Relaxed structures: Pm-3m TiRe(100) on P-3m1 BaMg2As2(10-11)

8 cells of TiRe(100) on 2 of BaMg2As2(10-11), with [011] along [1-210]; the film is strained by +2.0% and −1.3% in the plane and −0.2% along its normal. The learned potential PET-MAD placed the film on the substrate, for up to three pairs of terminations. DFT then relaxed up to 6 Å on each side of the interface, with the rest of the substrate held and the rest of the film rigid, and the same atoms of each slab alone.

The interface (28 As, 14 Ba, 28 Mg, 32 Re and 32 Ti atoms), relaxed in r2SCAN+rVV10:
134
Lattice="4.468 0 0 0 17.2866 0 0 0 48" pbc="T T F"
Mg 4.466 3.123 6.794
Mg 2.232 11.767 6.794
As 2.233 4.406 7.186
As 4.467 13.049 7.186
Ba 4.466 6.921 7.317
Ba 2.232 15.564 7.317
As 4.466 0.687 7.656
As 2.232 9.33 7.656
Mg 2.233 1.92 8.508
Mg 4.467 10.563 8.508
Mg 2.233 4.846 9.855
Mg 4.468 13.49 9.855
As 4.466 6.15 10.619
As 2.232 14.793 10.619
Ba 2.232 8.617 10.886
Ba 4.466 17.26 10.886
As 2.233 2.455 11.119
As 4.467 11.098 11.119
Mg 0 3.744 11.872
Mg 2.234 12.387 11.872
Mg 0 6.596 13.33
Mg 2.234 15.239 13.33
As 2.234 7.887 14.125
As 0 16.53 14.125
Ba 2.234 1.714 14.331
Ba 0 10.357 14.331
As 0 4.185 14.536
As 2.234 12.828 14.536
Mg 2.234 5.476 15.332
Mg 0 14.12 15.332
Mg 2.234 8.328 16.79
Mg 0 16.971 16.79
As 2.234 0.976 17.586
As 0 9.619 17.586
Ba 0 3.446 17.791
Ba 2.234 12.09 17.791
As 2.234 5.917 17.996
As 0 14.561 17.996
Mg 0 7.209 18.792
Mg 2.234 15.852 18.792
Mg 2.234 1.417 20.25
Mg 0 10.06 20.25
As 0 2.708 21.046
As 2.234 11.351 21.046
Ba 2.234 5.179 21.251
Ba 0 13.822 21.251
As 0 7.649 21.456
As 2.234 16.293 21.456
Mg 0 0.298 22.252
Mg 2.234 8.941 22.252
Mg 0 3.149 23.71
Mg 2.234 11.792 23.71
As 2.248 4.432 24.558
As 4.455 13.076 24.558
Ba 0.012 6.883 24.754
Ba 2.222 15.527 24.754
As 0.007 0.705 24.864
As 2.227 9.348 24.864
Mg 2.24 1.971 25.583
Mg 4.462 10.614 25.582
Mg 2.377 4.845 27.293
Mg 4.327 13.488 27.293
As 0.105 6.1 28.128
Ba 2.212 8.512 28.106
As 2.13 14.743 28.127
Ba 0.023 17.155 28.106
As 2.43 2.258 28.207
As 4.274 10.901 28.207
Mg 0.304 3.454 28.866
Mg 1.932 12.097 28.866
Re 1.552 1.163 30.538
Re 1.175 5.501 30.522
Re 3.913 7.433 30.506
Re 0.685 9.807 30.538
Re 1.062 14.144 30.522
Re 2.788 16.076 30.505
Re 2.782 3.476 30.579
Re 3.923 12.12 30.579
Ti 3.388 1.131 32.068
Ti 0.96 3.333 32.139
Ti 1.255 7.623 32.122
Ti 3.316 9.774 32.068
Ti 1.276 11.977 32.139
Ti 0.981 16.266 32.123
Ti 3.397 5.506 32.161
Ti 3.307 14.149 32.161
Re 1.107 1.155 33.606
Re 3.287 3.328 33.608
Re 3.408 7.641 33.632
Re 1.129 9.798 33.606
Re 3.417 11.972 33.608
Re 3.296 16.285 33.632
Re 1.13 5.476 33.664
Re 1.106 14.12 33.664
Ti 3.34 1.155 35.165
Ti 1.107 3.311 35.183
Ti 3.357 5.476 35.195
Ti 1.136 7.645 35.18
Ti 3.365 9.798 35.165
Ti 1.129 11.954 35.183
Ti 3.347 14.12 35.195
Ti 1.1 16.288 35.18
Re 1.119 1.154 36.732
Re 3.353 3.315 36.732
Re 1.119 5.476 36.732
Re 3.353 7.637 36.732
Re 1.119 9.797 36.732
Re 3.353 11.958 36.732
Re 1.119 14.119 36.732
Re 3.353 16.28 36.732
Ti 3.354 1.158 38.253
Ti 1.12 3.318 38.253
Ti 3.354 5.479 38.253
Ti 1.12 7.64 38.253
Ti 3.354 9.801 38.253
Ti 1.12 11.962 38.253
Ti 3.354 14.123 38.253
Ti 1.12 16.283 38.253
Re 1.117 1.153 39.892
Re 3.351 3.314 39.892
Re 1.117 5.475 39.892
Re 3.351 7.636 39.892
Re 1.117 9.796 39.892
Re 3.351 11.957 39.892
Re 1.117 14.118 39.892
Re 3.351 16.279 39.892
Ti 3.352 1.153 41.249
Ti 1.118 3.314 41.249
Ti 3.352 5.475 41.249
Ti 1.118 7.636 41.249
Ti 3.352 9.797 41.249
Ti 1.118 11.958 41.249
Ti 3.352 14.118 41.249
Ti 1.118 16.279 41.249

The strained slab of Pm-3m TiRe(100) alone (32 Re and 32 Ti atoms), relaxed in r2SCAN+rVV10:
64
Lattice="4.468 0 0 0 17.2866 0 0 0 24" pbc="T T F"
Re 1.518 1.134 6.712
Re 2.961 3.295 6.712
Re 1.518 5.455 6.712
Re 2.961 7.616 6.712
Re 1.518 9.777 6.712
Re 2.961 11.938 6.712
Re 1.518 14.099 6.712
Re 2.961 16.26 6.712
Ti 3.417 1.134 8.242
Ti 1.062 3.295 8.242
Ti 3.417 5.456 8.242
Ti 1.062 7.617 8.242
Ti 3.417 9.777 8.242
Ti 1.062 11.938 8.242
Ti 3.417 14.099 8.242
Ti 1.062 16.26 8.242
Re 1.151 1.134 9.728
Re 3.328 3.295 9.729
Re 1.15 5.456 9.728
Re 3.328 7.617 9.729
Re 1.15 9.777 9.728
Re 3.328 11.938 9.729
Re 1.15 14.099 9.728
Re 3.328 16.26 9.729
Ti 3.364 1.134 11.289
Ti 1.114 3.295 11.289
Ti 3.364 5.456 11.288
Ti 1.114 7.616 11.288
Ti 3.364 9.777 11.288
Ti 1.114 11.938 11.288
Ti 3.364 14.099 11.288
Ti 1.114 16.26 11.289
Re 1.123 1.135 12.824
Re 3.357 3.296 12.824
Re 1.123 5.456 12.824
Re 3.357 7.617 12.824
Re 1.123 9.778 12.824
Re 3.357 11.939 12.824
Re 1.123 14.1 12.824
Re 3.357 16.261 12.824
Ti 3.358 1.138 14.345
Ti 1.124 3.299 14.345
Ti 3.358 5.46 14.345
Ti 1.124 7.621 14.345
Ti 3.358 9.781 14.345
Ti 1.124 11.942 14.345
Ti 3.358 14.103 14.345
Ti 1.124 16.264 14.345
Re 1.121 1.134 15.985
Re 3.355 3.295 15.985
Re 1.121 5.455 15.985
Re 3.355 7.616 15.985
Re 1.121 9.777 15.985
Re 3.355 11.938 15.985
Re 1.121 14.099 15.985
Re 3.355 16.26 15.985
Ti 3.356 1.134 17.341
Ti 1.122 3.295 17.341
Ti 3.356 5.456 17.341
Ti 1.122 7.617 17.341
Ti 3.356 9.777 17.341
Ti 1.122 11.938 17.341
Ti 3.356 14.099 17.341
Ti 1.122 16.26 17.341

The interface (28 As, 14 Ba, 28 Mg, 32 Re and 32 Ti atoms), relaxed in r2SCAN+rVV10:
134
Lattice="4.468 0 0 0 17.2866 0 0 0 48" pbc="T T F"
Mg 4.466 3.123 6.666
Mg 2.232 11.767 6.666
As 2.233 4.406 7.059
As 4.467 13.049 7.059
Ba 4.466 6.921 7.189
Ba 2.232 15.564 7.189
As 4.466 0.687 7.528
As 2.232 9.33 7.528
Mg 2.233 1.92 8.38
Mg 4.467 10.563 8.38
Mg 2.233 4.846 9.727
Mg 4.468 13.49 9.727
As 4.466 6.15 10.491
As 2.232 14.793 10.491
Ba 2.232 8.617 10.758
Ba 4.466 17.26 10.758
As 2.233 2.455 10.992
As 4.467 11.098 10.992
Mg 0 3.744 11.744
Mg 2.234 12.387 11.744
Mg 0 6.596 13.202
Mg 2.234 15.239 13.202
As 2.234 7.887 13.998
As 0 16.53 13.998
Ba 2.234 1.714 14.203
Ba 0 10.357 14.203
As 0 4.185 14.409
As 2.234 12.828 14.409
Mg 2.234 5.476 15.204
Mg 0 14.12 15.204
Mg 2.234 8.328 16.662
Mg 0 16.971 16.662
As 2.234 0.976 17.458
As 0 9.619 17.458
Ba 0 3.446 17.663
Ba 2.234 12.09 17.663
As 2.234 5.917 17.868
As 0 14.561 17.868
Mg 0 7.209 18.665
Mg 2.234 15.852 18.665
Mg 2.234 1.417 20.122
Mg 0 10.06 20.122
As 0 2.708 20.918
As 2.234 11.351 20.918
Ba 2.234 5.179 21.123
Ba 0 13.822 21.123
As 0 7.649 21.329
As 2.234 16.293 21.329
Mg 0 0.298 22.124
Mg 2.234 8.941 22.124
Mg 0 3.149 23.582
Mg 2.234 11.792 23.582
As 2.234 4.449 24.412
As 0.001 13.041 24.385
Ba 2.235 15.55 24.529
Ba 0 6.871 24.648
As 0.001 0.701 24.724
As 2.235 9.389 24.811
Mg 2.235 1.968 25.437
Mg 0.001 10.676 25.637
Mg 0.003 13.584 26.967
Mg 2.235 4.806 27.155
As 2.237 14.872 27.772
Ba 2.236 8.573 27.933
Ba 0.002 17.159 27.914
As 2.236 2.261 28.008
As 0 5.981 28.294
Mg 0.002 3.226 28.709
As 0.004 11.067 28.656
Mg 2.239 12.643 28.876
Ti 2.24 2.396 30.788
Ti 2.24 15.322 30.772
Ti 0.01 4.797 30.932
Ti 2.245 6.636 30.908
Ti 0.008 8.873 30.942
Ti 2.242 10.858 30.939
Ti 0.006 13.059 30.88
Ti 0.007 0.244 30.992
Re 2.241 0.214 32.233
Re 0.007 2.433 32.197
Re 2.241 13.141 32.194
Re 0.007 15.315 32.205
Re 2.242 4.57 32.278
Re 2.242 8.82 32.314
Re 0.008 10.986 32.331
Re 0.009 6.734 32.365
Ti 2.242 2.366 33.849
Ti 2.241 15.326 33.834
Ti 0.008 0.21 33.864
Ti 0.008 4.527 33.901
Ti 2.242 6.69 33.933
Ti 0.008 8.864 33.929
Ti 2.242 11.019 33.911
Ti 0.007 13.192 33.859
Re 2.242 0.205 35.4
Re 0.008 2.362 35.406
Re 2.242 4.519 35.43
Re 0.008 6.687 35.445
Re 2.242 8.857 35.441
Re 0.008 11.028 35.433
Re 2.242 13.185 35.404
Re 0.008 15.336 35.403
Ti 0.009 0.209 36.953
Ti 2.243 2.37 36.953
Ti 0.009 4.531 36.953
Ti 2.243 6.692 36.953
Ti 0.009 8.853 36.953
Ti 2.243 11.014 36.953
Ti 0.009 13.174 36.953
Ti 2.243 15.335 36.953
Re 2.244 0.21 38.502
Re 0.01 2.371 38.502
Re 2.244 4.532 38.502
Re 0.01 6.693 38.502
Re 2.244 8.854 38.502
Re 0.01 11.015 38.502
Re 2.244 13.175 38.502
Re 0.01 15.336 38.502
Ti 0.013 0.211 40.038
Ti 2.247 2.372 40.038
Ti 0.013 4.533 40.038
Ti 2.247 6.694 40.038
Ti 0.013 8.855 40.038
Ti 2.247 11.015 40.038
Ti 0.013 13.176 40.038
Ti 2.247 15.337 40.038
Re 2.25 0.213 41.401
Re 0.016 2.374 41.401
Re 2.25 4.535 41.401
Re 0.016 6.696 41.401
Re 2.25 8.857 41.401
Re 0.016 11.017 41.401
Re 2.25 13.178 41.401
Re 0.016 15.339 41.401

The strained slab of Pm-3m TiRe(100) alone (32 Re and 32 Ti atoms), relaxed in r2SCAN+rVV10:
64
Lattice="4.468 0 0 0 17.2866 0 0 0 24" pbc="T T F"
Ti 0.009 0.191 6.768
Ti 2.243 2.352 6.768
Ti 0.008 4.513 6.768
Ti 2.242 6.673 6.768
Ti 0.008 8.834 6.768
Ti 2.242 10.995 6.768
Ti 0.008 13.156 6.768
Ti 2.243 15.317 6.768
Re 2.242 0.191 8.121
Re 0.008 2.352 8.121
Re 2.242 4.513 8.121
Re 0.008 6.674 8.121
Re 2.242 8.835 8.121
Re 0.008 10.995 8.121
Re 2.242 13.156 8.121
Re 0.008 15.317 8.121
Ti 0.007 0.192 9.746
Ti 2.241 2.352 9.746
Ti 0.007 4.513 9.746
Ti 2.241 6.674 9.746
Ti 0.007 8.835 9.746
Ti 2.241 10.996 9.746
Ti 0.007 13.157 9.746
Ti 2.241 15.318 9.746
Re 2.242 0.191 11.276
Re 0.008 2.352 11.276
Re 2.242 4.513 11.276
Re 0.008 6.674 11.276
Re 2.242 8.835 11.276
Re 0.008 10.995 11.276
Re 2.242 13.156 11.276
Re 0.008 15.317 11.276
Ti 0.008 0.191 12.806
Ti 2.242 2.352 12.806
Ti 0.008 4.512 12.806
Ti 2.242 6.673 12.806
Ti 0.008 8.834 12.806
Ti 2.242 10.995 12.806
Ti 0.008 13.156 12.806
Ti 2.242 15.316 12.806
Re 2.243 0.192 14.355
Re 0.009 2.353 14.355
Re 2.243 4.513 14.355
Re 0.009 6.674 14.355
Re 2.243 8.835 14.355
Re 0.009 10.996 14.355
Re 2.243 13.157 14.355
Re 0.009 15.318 14.355
Ti 0.012 0.193 15.892
Ti 2.246 2.353 15.892
Ti 0.012 4.514 15.892
Ti 2.246 6.675 15.892
Ti 0.012 8.836 15.892
Ti 2.246 10.997 15.892
Ti 0.012 13.158 15.892
Ti 2.246 15.318 15.892
Re 2.249 0.195 17.254
Re 0.015 2.355 17.254
Re 2.249 4.516 17.254
Re 0.015 6.677 17.254
Re 2.249 8.838 17.254
Re 0.015 10.999 17.254
Re 2.249 13.159 17.254
Re 0.015 15.32 17.254
